Crystal record: Lu4Te3S2O2 (C2)

This crystal was derived from Y4Te3S4 (C2/m; itself a constructed crystal) by replacing Y by Lu, then replacing 50% of the S by O in an ordered pattern.

We optimised the atoms and lattice with plane-wave r2SCAN in VASP, keeping the symmetry. We then ran the hybrid HSE06 (VASP) on the result. For comparison we relaxed it with PBEsol (VASP).

Computing times, on virtual CPUs of a shared Intel Xeon server
Method | k-points | One run
r2SCAN (VASP) | 4×4×4 | 4.6 min on 8 CPUs
PBEsol (VASP) | 4×4×4 | 3.3 min on 4 CPUs
mBJ (VASP) | 4×4×4 | 7.4 min on 4 CPUs
mTASK (VASP) | 4×4×4 | 22 min on 4 CPUs
B1WC (VASP) | 2×2×2 | 4.4 min on 16 CPUs
HSE06 (VASP) | 2×2×2 | 3.9 min on 16 CPUs
One run is the wall time to compute the 11-atom cell from scratch, at fixed geometry with those k-points, plus any analysis of its bands, orbitals and charges, which differs between methods.

A machine-learned potential finds that this structure, once disturbed, distorts and gains at least 83 meV per atom. Spin-orbit coupling is left out of the properties listed below, though the crystal holds Te. The formation energy's elemental references include the S8 molecule. Optical values are for the mean permittivity over polarisations, from direct transitions, broadened by 0.1 eV or more, and lack excitons, local fields and phonons. They have a k-mesh of their own (6×6×6), which can leave them a few per cent off. For HSE06 they come from the transitions of r2SCAN, all moved by the difference between the direct gaps, which can jump by a few tenths of an eV where that gap changes its k-point or its bands. The onset of absorption is not the band gap. In tests on known crystals, it was typically 23% too low in PBEsol and 8% too low in r2SCAN, but 9% too high with the hybrid HSE06. A review of the runs doubts the onset of strong absorption (10 per μm) from PBEsol (VASP), r2SCAN (VASP), B1WC (VASP) and HSE06 (VASP), as the k-mesh, or the interpolation on it, may be too coarse.

{"space_group": "C2 (No. 5)", "abc_angstrom": [6.415, 13.526, 6.399], "angles": [90, 104.4, 90], "sites": [["O", "2a", 0, 0.2777, 0], ["S", "2a", 0, 0.7243, 0], ["S", "2b", 0, 0.2213, 0.5], ["O", "2b", 0, 0.7468, 0.5], ["Lu", "4c", 0.1899, 0.3414, 0.8014], ["Lu", "4c", 0.276, 0.1732, 0.2738], ["Te", "2a", 0, 0.0061, 0], ["Te", "4c", 0.1536, 0.4973, 0.37]]}

Property | Method and value
Band gap (eV) | r2SCAN gives 1.28, HSE06 gives 1.68, PBEsol gives 0.92
Formation energy (eV/atom) | r2SCAN gives −2.207, PBEsol gives −1.975
Volume per atom (Å³) | r2SCAN gives 24.44, PBEsol gives 23.45
Onset of strong absorption (10 per μm), in eV | r2SCAN gives 1.40, HSE06 gives 1.77, PBEsol gives 1.07

In r2SCAN the gap is nearly direct; the valence edge is mainly Te p; the conduction edge is mainly Te p.

At 0 K, the machine-learned potential MACE-MPA-0 finds it unstable, with imaginary vibration at the zone centre (down to 61i cm⁻¹).